Relaxed structures from a DFT study of cyclo[CH(SiCl2)CHCHCHCH] adsorbed on Si-terminated Mo3Si(110)

They can include metastable forms and reference structures, such as a clean host or a free molecule. Learned potentials proposed many of the starting structures, and made any amorphous part.

A slab (C5Cl2H5Mo48Si25), relaxed in rev-vdW-DF2 with the first 32 atoms held:
85
Lattice="11.9807 0 0 -3.9936 11.2955 0 0 0 25" pbc="T T F"
Si 5.99 0 6
Si 9.984 1.412 6
Si 1.997 2.824 6
Si 5.99 4.236 6
Si -1.997 5.648 6
Si 1.997 7.06 6
Si 5.99 8.472 6
Si -1.997 9.884 6
Mo 0.499 0.706 6.865
Mo 3.494 0.706 6.865
Mo -0.499 3.53 6.865
Mo 8.486 3.53 6.865
Mo 4.493 6.354 6.865
Mo 7.488 6.354 6.865
Mo 0.499 9.178 6.865
Mo 3.494 9.178 6.865
Mo 7.987 0.706 7.729
Mo 5.99 2.118 7.729
Mo 3.994 3.53 7.729
Mo 1.997 4.942 7.729
Mo 0 6.354 7.729
Mo -1.997 7.766 7.729
Mo 7.987 9.178 7.729
Mo 5.99 10.589 7.729
Mo 1.498 2.118 8.594
Mo 10.483 2.118 8.594
Mo 6.489 4.942 8.594
Mo 9.485 4.942 8.594
Mo 2.496 7.766 8.594
Mo 5.491 7.766 8.594
Mo -1.498 10.589 8.594
Mo 1.498 10.589 8.594
Si 0 0.016 9.435
Si 3.996 1.417 9.45
Si 7.994 2.834 9.431
Si 0.001 4.228 9.428
Si 4.018 5.661 9.441
Si 7.972 7.048 9.439
Si 0.011 8.476 9.426
Si 3.982 9.886 9.447
Mo 9.398 0.626 10.325
Mo 6.531 0.793 10.331
Mo 5.461 3.425 10.336
Mo 2.596 3.605 10.302
Mo 1.442 6.274 10.316
Mo -1.435 6.441 10.316
Mo -2.56 9.092 10.311
Mo 6.523 9.278 10.316
Mo 2.003 0.709 11.145
Mo 0.016 2.137 11.137
Mo 9.995 3.554 11.139
Mo -0.019 10.569 11.122
Mo 7.992 4.956 11.168
Mo 5.997 6.35 11.166
Mo 4.002 7.778 11.172
Mo 1.997 9.172 11.168
Mo 0.456 4.89 12.108
Mo 3.574 5.022 12.084
Mo 8.449 7.713 12.109
Mo -0.453 7.831 12.099
Mo 7.543 10.677 12.082
Mo 7.62 2.229 12.172
Mo 4.41 10.475 12.231
Mo 4.359 1.917 12.27
Si 10 1.381 12.647
Si 2.028 2.934 12.643
Si 6.012 0.037 12.659
Si 5.938 4.129 12.711
Si -1.951 5.712 12.692
Si 1.961 6.99 12.688
Si 6.065 8.528 12.683
Si -2.038 9.828 12.683
C 5.038 0.678 14.529
H 2.889 1.185 14.546
C 3.896 1.608 14.515
Si 7.755 1.546 14.562
H 0.778 10.918 14.69
Cl 4.441 10.692 14.834
C 4.246 2.732 15.382
C 6.082 1.285 15.469
H 3.586 3.583 15.548
C 5.476 2.567 15.921
Cl 8.993 2.507 15.966
H 6.306 0.591 16.299
H 5.997 3.277 16.563

A slab (C5Cl2H5Mo48Si25), relaxed in rev-vdW-DF2 with the first 32 atoms held:
85
Lattice="11.9807 0 0 -3.9936 11.2955 0 0 0 25" pbc="T T F"
Si 5.99 0 6
Si 9.984 1.412 6
Si 1.997 2.824 6
Si 5.99 4.236 6
Si -1.997 5.648 6
Si 1.997 7.06 6
Si 5.99 8.472 6
Si -1.997 9.884 6
Mo 0.499 0.706 6.865
Mo 3.494 0.706 6.865
Mo -0.499 3.53 6.865
Mo 8.486 3.53 6.865
Mo 4.493 6.354 6.865
Mo 7.488 6.354 6.865
Mo 0.499 9.178 6.865
Mo 3.494 9.178 6.865
Mo 7.987 0.706 7.729
Mo 5.99 2.118 7.729
Mo 3.994 3.53 7.729
Mo 1.997 4.942 7.729
Mo 0 6.354 7.729
Mo -1.997 7.766 7.729
Mo 7.987 9.178 7.729
Mo 5.99 10.589 7.729
Mo 1.498 2.118 8.594
Mo 10.483 2.118 8.594
Mo 6.489 4.942 8.594
Mo 9.485 4.942 8.594
Mo 2.496 7.766 8.594
Mo 5.491 7.766 8.594
Mo -1.498 10.589 8.594
Mo 1.498 10.589 8.594
Si 3.991 1.405 9.427
Si 8 2.831 9.43
Si -0.016 4.235 9.44
Si 4.001 5.668 9.441
Si 7.995 7.067 9.439
Si -0.001 8.489 9.423
Si 3.985 9.87 9.445
Si -3.971 11.292 9.436
Mo 9.445 0.615 10.312
Mo 6.554 0.79 10.316
Mo 5.436 3.447 10.315
Mo 2.563 3.622 10.31
Mo 1.41 6.299 10.321
Mo -1.454 6.473 10.329
Mo 6.567 9.237 10.289
Mo -2.54 9.085 10.414
Mo 2.014 0.749 11.13
Mo 7.979 4.927 11.15
Mo 0.007 10.601 11.135
Mo 0.003 2.128 11.151
Mo 9.975 3.502 11.155
Mo 6.002 6.363 11.171
Mo 3.994 7.764 11.152
Mo 1.986 9.166 11.176
Mo 4.455 2.063 12.106
Mo 7.536 2.167 12.113
Mo 0.46 4.864 12.093
Mo 3.537 5 12.107
Mo 4.435 10.519 12.093
Mo 7.573 10.733 12.146
Mo -0.384 7.925 12.213
Mo 8.367 7.565 12.28
Si -1.929 5.634 12.617
Si 6.025 0.061 12.685
Si 9.938 1.326 12.705
Si 2.046 2.89 12.688
Si 5.951 4.171 12.687
Si 1.971 6.983 12.702
Si 6.029 8.589 12.656
Si -2.027 10.012 12.729
C -2.24 6.932 14.258
C -1.033 7.849 14.315
C 8.515 7.742 14.478
C -1.629 9.248 14.498
Si 7.782 10.483 14.657
H 9.781 6.019 14.881
H 7.655 7.227 14.924
H -0.969 9.95 15.027
H -0.274 7.555 15.051
C -3.028 9.047 15.123
Cl 0.64 0.867 15.637
Cl 6.029 10.073 15.786
H -2.948 8.931 16.224

A slab (C5Cl2H5Mo48Si25), relaxed in rev-vdW-DF2 with the first 32 atoms held:
85
Lattice="11.9807 0 0 -3.9936 11.2955 0 0 0 25" pbc="T T F"
Si 5.99 0 6
Si 9.984 1.412 6
Si 1.997 2.824 6
Si 5.99 4.236 6
Si -1.997 5.648 6
Si 1.997 7.06 6
Si 5.99 8.472 6
Si -1.997 9.884 6
Mo 0.499 0.706 6.865
Mo 3.494 0.706 6.865
Mo -0.499 3.53 6.865
Mo 8.486 3.53 6.865
Mo 4.493 6.354 6.865
Mo 7.488 6.354 6.865
Mo 0.499 9.178 6.865
Mo 3.494 9.178 6.865
Mo 7.987 0.706 7.729
Mo 5.99 2.118 7.729
Mo 3.994 3.53 7.729
Mo 1.997 4.942 7.729
Mo 0 6.354 7.729
Mo -1.997 7.766 7.729
Mo 7.987 9.178 7.729
Mo 5.99 10.589 7.729
Mo 1.498 2.118 8.594
Mo 10.483 2.118 8.594
Mo 6.489 4.942 8.594
Mo 9.485 4.942 8.594
Mo 2.496 7.766 8.594
Mo 5.491 7.766 8.594
Mo -1.498 10.589 8.594
Mo 1.498 10.589 8.594
Si 3.982 1.407 9.426
Si 8.002 2.836 9.439
Si -0.024 4.222 9.441
Si 3.992 5.655 9.428
Si 7.981 7.05 9.431
Si -0.003 8.466 9.449
Si 3.993 9.868 9.435
Si -3.982 11.293 9.447
Mo 9.451 0.606 10.316
Mo 6.554 0.792 10.311
Mo 5.429 3.442 10.315
Mo 2.551 3.61 10.315
Mo 1.397 6.279 10.303
Mo -1.467 6.459 10.336
Mo -2.537 9.091 10.332
Mo 6.576 9.257 10.325
Mo 5.979 6.33 11.139
Mo 3.978 7.747 11.137
Mo 1.991 9.174 11.145
Mo 0.019 10.61 11.122
Mo 1.997 0.711 11.168
Mo -0.009 2.106 11.172
Mo 9.977 3.534 11.166
Mo 7.982 4.928 11.168
Mo 4.447 2.052 12.098
Mo 7.525 2.171 12.109
Mo 0.42 4.861 12.084
Mo 3.538 4.993 12.108
Mo 4.438 10.502 12.082
Mo 8.354 7.655 12.172
Mo 7.57 10.704 12.232
Mo -0.364 7.969 12.27
Si 1.966 6.95 12.644
Si 5.974 8.502 12.648
Si 6.032 0.056 12.682
Si 9.909 1.355 12.683
Si 2.032 2.894 12.688
Si 5.944 4.171 12.692
Si -1.944 5.755 12.711
Si -2.019 9.848 12.66
C 0.099 8.286 14.513
H 1.107 8.71 14.54
C -1.046 9.215 14.528
Si 8.222 8.337 14.563
H -0.781 10.271 14.69
Cl 7.535 10.488 14.834
C -0.246 7.164 15.384
C -2.086 8.606 15.47
H 0.417 6.315 15.551
C -1.476 7.327 15.926
Cl 6.986 7.375 15.969
H -2.312 9.302 16.298
H -1.991 6.618 16.572

A slab (C5Cl2H5Mo48Si25), relaxed in rev-vdW-DF2 with the first 32 atoms held:
85
Lattice="11.9807 0 0 -3.9936 11.2955 0 0 0 25" pbc="T T F"
Si 5.99 0 6
Si 9.984 1.412 6
Si 1.997 2.824 6
Si 5.99 4.236 6
Si -1.997 5.648 6
Si 1.997 7.06 6
Si 5.99 8.472 6
Si -1.997 9.884 6
Mo 0.499 0.706 6.865
Mo 3.494 0.706 6.865
Mo -0.499 3.53 6.865
Mo 8.486 3.53 6.865
Mo 4.493 6.354 6.865
Mo 7.488 6.354 6.865
Mo 0.499 9.178 6.865
Mo 3.494 9.178 6.865
Mo 7.987 0.706 7.729
Mo 5.99 2.118 7.729
Mo 3.994 3.53 7.729
Mo 1.997 4.942 7.729
Mo 0 6.354 7.729
Mo -1.997 7.766 7.729
Mo 7.987 9.178 7.729
Mo 5.99 10.589 7.729
Mo 1.498 2.118 8.594
Mo 10.483 2.118 8.594
Mo 6.489 4.942 8.594
Mo 9.485 4.942 8.594
Mo 2.496 7.766 8.594
Mo 5.491 7.766 8.594
Mo -1.498 10.589 8.594
Mo 1.498 10.589 8.594
Si 0.016 0.011 9.442
Si 3.977 1.403 9.444
Si 7.994 2.834 9.431
Si -0.011 4.227 9.441
Si 3.998 5.657 9.438
Si 7.989 7.045 9.44
Si 0.002 8.476 9.448
Si 3.984 9.873 9.431
Mo 9.424 0.618 10.313
Mo 6.545 0.79 10.317
Mo 5.425 3.443 10.316
Mo 2.524 3.625 10.322
Mo 1.419 6.284 10.291
Mo -1.42 6.423 10.331
Mo -2.527 9.078 10.323
Mo 6.557 9.264 10.312
Mo 7.984 4.931 11.146
Mo 4.007 7.776 11.144
Mo 1.997 0.713 11.169
Mo -0.003 2.116 11.168
Mo 9.982 3.522 11.154
Mo 5.997 6.354 11.155
Mo 1.995 9.181 11.161
Mo 0 10.592 11.172
Mo 4.432 2.062 12.114
Mo 7.531 2.178 12.104
Mo 3.556 5.015 12.083
Mo 8.442 7.671 12.091
Mo 4.449 10.525 12.099
Mo 7.528 10.642 12.115
Mo 0.403 4.866 12.242
Mo -0.415 7.868 12.209
Si 1.995 6.976 12.612
Si 6.032 0.068 12.69
Si 9.943 1.35 12.682
Si 2.025 2.914 12.718
Si 5.948 4.169 12.682
Si -1.99 5.668 12.707
Si 6.044 8.53 12.683
Si -2.06 9.821 12.69
Si 0.354 5.506 14.657
Cl -0.188 7.715 14.828
H 8.078 3.7 15.057
C 9.102 3.878 15.386
H 9.189 6.079 15.523
C 9.681 5.11 15.574
H 9.87 1.777 15.653
C 10.063 2.849 15.701
Cl 2.152 5.509 15.796
C -0.899 4.908 16.017
C -0.75 3.435 16.105
H 0.163 2.93 16.416
H -0.589 5.48 16.906

A slab (C5Cl2H5Mo48Si25), relaxed in rev-vdW-DF2 with the first 32 atoms held:
85
Lattice="11.9807 0 0 -3.9936 11.2955 0 0 0 25" pbc="T T F"
Si 5.99 0 6
Si 9.984 1.412 6
Si 1.997 2.824 6
Si 5.99 4.236 6
Si -1.997 5.648 6
Si 1.997 7.06 6
Si 5.99 8.472 6
Si -1.997 9.884 6
Mo 0.499 0.706 6.865
Mo 3.494 0.706 6.865
Mo -0.499 3.53 6.865
Mo 8.486 3.53 6.865
Mo 4.493 6.354 6.865
Mo 7.488 6.354 6.865
Mo 0.499 9.178 6.865
Mo 3.494 9.178 6.865
Mo 7.987 0.706 7.729
Mo 5.99 2.118 7.729
Mo 3.994 3.53 7.729
Mo 1.997 4.942 7.729
Mo 0 6.354 7.729
Mo -1.997 7.766 7.729
Mo 7.987 9.178 7.729
Mo 5.99 10.589 7.729
Mo 1.498 2.118 8.594
Mo 10.483 2.118 8.594
Mo 6.489 4.942 8.594
Mo 9.485 4.942 8.594
Mo 2.496 7.766 8.594
Mo 5.491 7.766 8.594
Mo -1.498 10.589 8.594
Mo 1.498 10.589 8.594
Si 0.002 0.004 9.449
Si 3.984 1.402 9.431
Si 8.004 2.835 9.442
Si -0.017 4.226 9.444
Si 4.001 5.658 9.431
Si 7.976 7.051 9.441
Si 0.004 8.481 9.438
Si 3.995 9.869 9.44
Mo 9.454 0.607 10.322
Mo 6.557 0.793 10.312
Mo 5.43 3.442 10.314
Mo 2.551 3.614 10.317
Mo 1.431 6.267 10.315
Mo -1.47 6.449 10.322
Mo -2.575 9.107 10.291
Mo 6.567 9.247 10.331
Mo 3.991 7.755 11.146
Mo 0.013 10.6 11.144
Mo 1.995 0.71 11.161
Mo 0 2.121 11.172
Mo 9.984 3.537 11.169
Mo 7.983 4.94 11.168
Mo 5.988 6.347 11.155
Mo 2.004 9.178 11.155
Mo 4.449 2.054 12.099
Mo 7.528 2.171 12.115
Mo 0.438 4.886 12.113
Mo 3.537 5.002 12.104
Mo -0.438 7.839 12.083
Mo 4.449 10.495 12.091
Mo 8.389 7.69 12.243
Mo 7.572 10.691 12.208
Si -1.999 9.799 12.612
Si 6.044 0.059 12.683
Si 9.921 1.349 12.69
Si 2.038 2.892 12.69
Si 5.948 4.174 12.682
Si -1.969 5.738 12.718
Si 1.953 6.994 12.681
Si 5.996 8.494 12.709
Si 8.334 8.329 14.658
Cl 7.815 10.544 14.828
H 4.007 6.663 15.047
C 5.038 6.8 15.375
H 5.212 8.996 15.514
H 5.723 4.671 15.64
C 5.666 8.008 15.561
C 5.958 5.734 15.688
Cl -1.86 8.303 15.811
C 7.058 7.752 16.005
C 7.15 6.274 16.089
H 8.042 5.732 16.398
H 7.381 8.306 16.901
